Relaxed surfaces of S3Ga2 (I-4m2)

Miller indices refer to the conventional cell with roughly a = 3.6 Å, c = 16.7 Å. A slab's termination, or an adsorbate's site, needn't be the most stable one. Unless it was free, the lattice is the bulk crystal's, which may come from another functional.

A (001) slab (4 Ga and 6 S atoms), relaxed in r2SCAN+rVV10:
10
Lattice="3.6427 0 0 0 3.6427 0 0 0 27.5725" pbc="T T F"
S 0 0 6.848
Ga 0 1.821 8.079
S 1.821 1.821 9.627
Ga 1.821 0 11.175
S 0 0 12.406
S 1.821 1.821 15.167
Ga 1.821 0 16.397
S 0 0 17.945
Ga 0 1.821 19.493
S 1.821 1.821 20.724

A (001) slab (6 Ga and 9 S atoms), relaxed in r2SCAN+rVV10 with the first 5 atoms held:
15
Lattice="3.6427 0 0 0 3.6427 0 0 0 35.6969" pbc="T T F"
S 1.821 1.821 15.094
Ga 1.821 0 16.316
S 0 0 17.848
Ga 0 1.821 19.381
S 1.821 1.821 20.602
S 0 0 6.848
Ga 0 1.821 8.079
S 1.821 1.821 9.627
Ga 1.821 0 11.175
S 0 0 12.406
S 0 0 23.291
Ga 0 1.821 24.522
S 1.821 1.821 26.07
Ga 1.821 0 27.618
S 0 0 28.849
